Relaxed surfaces of CaAg6O8 (Fm-3m)

Miller indices refer to the conventional cell with roughly a = 9.9 Å. A slab's termination, or an adsorbate's site, needn't be the most stable one. Unless it was free, the lattice is the bulk crystal's, which may come from another functional.

A (111) slab (12 Ag, 2 Ca and 16 O atoms), relaxed in RPBE with the first 15 atoms held:
30
Lattice="7.1806 0 0 -3.5903 6.2186 0 0 0 25.0895" pbc="T T F"
O 0 0 10.823
Ag 0 2.073 11.27
Ag -1.795 5.182 11.27
Ag 1.795 5.182 11.27
O 0 4.146 11.717
O 0 1.803 13.373
O -2.029 5.317 13.373
O 2.029 5.317 13.373
Ag 1.795 1.036 14.201
Ag 5.385 1.036 14.201
Ca 0 4.146 14.201
Ag 3.59 4.146 14.201
O 3.59 0.27 15.029
O 2.029 2.975 15.029
O 5.152 2.975 15.029
O 2.063 1.191 7.78
O 5.118 1.191 7.78
O 3.59 3.836 7.78
Ca 0 0 8.404
Ag 3.59 0.041 8.448
Ag 1.831 3.089 8.448
Ag 5.35 3.089 8.448
O 0 2.36 9.135
O -1.546 5.038 9.135
O 1.546 5.038 9.135
O 0 4.146 16.939
Ag 3.59 0.036 17.266
Ag 1.826 3.091 17.266
Ag 5.354 3.091 17.266
O 3.59 2.073 17.843

A (111) slab (12 Ag, 2 Ca and 16 O atoms), relaxed in RPBE with the first 15 atoms held:
30
Lattice="7.1806 0 0 -3.5903 6.2186 0 0 0 25.0895" pbc="T T F"
O 2.063 1.191 6.53
O 5.118 1.191 6.53
O 3.59 3.836 6.53
Ca 0 0 7.154
Ag 3.59 0.041 7.198
Ag 1.831 3.089 7.198
Ag 5.35 3.089 7.198
O 0 2.36 7.885
O -1.546 5.038 7.885
O 1.546 5.038 7.885
O 0 0 9.573
Ag 0 2.073 10.02
Ag -1.795 5.182 10.02
Ag 1.795 5.182 10.02
O 0 4.146 10.467
O 0 1.817 12.124
O -2.017 5.31 12.124
O 2.017 5.31 12.124
Ag 1.815 1.048 12.868
Ag 5.365 1.048 12.868
Ag 3.59 4.122 12.868
Ca 0 4.146 13.035
O 3.59 0.325 13.682
O 2.077 2.947 13.682
O 5.104 2.947 13.682
O 0 4.146 15.591
Ag 3.59 0.038 15.962
Ag 1.828 3.09 15.962
Ag 5.353 3.09 15.962
O 3.59 2.073 16.535

A (111) slab with OH added as an adsorbate (12 Ag, 2 Ca, 1 H and 17 O atoms), relaxed in RPBE with the first 15 atoms held:
32
Lattice="7.1806 0 0 -3.5903 6.2186 0 0 0 25.0895" pbc="T T F"
O 2.063 1.191 6.53
O 5.118 1.191 6.53
O 3.59 3.836 6.53
Ca 0 0 7.154
Ag 3.59 0.041 7.198
Ag 1.831 3.089 7.198
Ag 5.35 3.089 7.198
O 0 2.36 7.885
O -1.546 5.038 7.885
O 1.546 5.038 7.885
O 0 0 9.573
Ag 0 2.073 10.02
Ag -1.795 5.182 10.02
Ag 1.795 5.182 10.02
O 0 4.146 10.467
O 0 1.78 12.118
O -2.022 5.314 12.125
O 2.022 5.313 12.125
Ag 3.59 4.12 12.849
Ag 1.804 1.042 12.93
Ag 5.376 1.042 12.93
Ca 0 4.137 12.998
O 2.08 2.966 13.674
O 5.1 2.966 13.674
O 3.59 0.272 13.793
O 0.001 4.205 15.495
Ag 3.592 0.046 15.891
Ag 1.818 3.136 15.943
Ag 5.365 3.136 15.944
O 3.591 2.044 16.421
O 0.005 5.844 17.839
H 3.594 0.516 18.241

A (111) slab with O2H added as an adsorbate (12 Ag, 2 Ca, 1 H and 18 O atoms), relaxed in RPBE with the first 15 atoms held:
33
Lattice="7.1806 0 0 -3.5903 6.2186 0 0 0 25.0895" pbc="T T F"
O 2.063 1.191 6.53
O 5.118 1.191 6.53
O 3.59 3.836 6.53
Ca 0 0 7.154
Ag 3.59 0.041 7.198
Ag 1.831 3.089 7.198
Ag 5.35 3.089 7.198
O 0 2.36 7.885
O -1.546 5.038 7.885
O 1.546 5.038 7.885
O 0 0 9.573
Ag 0 2.073 10.02
Ag -1.795 5.182 10.02
Ag 1.795 5.182 10.02
O 0 4.146 10.467
O -0.001 1.809 12.123
O -2.017 5.313 12.125
O 2.046 5.327 12.117
Ag 5.38 1.04 12.93
Ag 1.815 1.051 12.852
Ag 3.592 4.13 12.919
Ca 0.004 4.152 13.006
O 3.575 0.322 13.681
O 2.057 2.94 13.667
O 5.151 2.961 13.79
O -0.077 4.16 15.541
Ag 3.513 0.057 15.935
Ag 1.749 3.1 15.934
Ag 5.275 3.187 15.911
O 3.554 2.119 16.428
O -1.89 3.63 17.945
O -1.151 4.787 18.289
H -0.289 4.416 18.574

A (111) slab with O2H added as an adsorbate (12 Ag, 2 Ca, 1 H and 18 O atoms), relaxed in RPBE with the first 15 atoms held:
33
Lattice="7.1806 0 0 -3.5903 6.2186 0 0 0 25.0895" pbc="T T F"
O 3.59 2.073 5.997
Ag 3.59 0.036 6.573
Ag 1.826 3.091 6.573
Ag 5.354 3.091 6.573
O 0 4.146 6.901
O 3.59 0.27 8.81
O 2.029 2.975 8.81
O 5.152 2.975 8.81
Ag 1.795 1.036 9.638
Ag 5.385 1.036 9.638
Ca 0 4.146 9.638
Ag 3.59 4.146 9.638
O 0 1.803 10.467
O -2.029 5.317 10.467
O 2.029 5.317 10.467
O -0.007 4.14 12.13
Ag 1.79 5.18 12.542
Ag -0.011 2.069 12.587
Ag -1.805 5.168 12.583
O 3.566 6.204 13.022
O 1.508 5.007 14.603
O -0.029 2.31 14.724
O -1.601 5.022 14.717
Ag 5.314 3.059 15.423
Ag 1.782 3.118 15.527
Ag 0.005 6.18 15.477
Ca 3.451 6.151 15.462
O 5.101 1.18 16.167
O 3.606 3.839 16.211
O 2.024 1.106 16.501
O 1.864 0.937 17.878
O 0.613 0.126 18.098
H -2.6 5.447 18.223
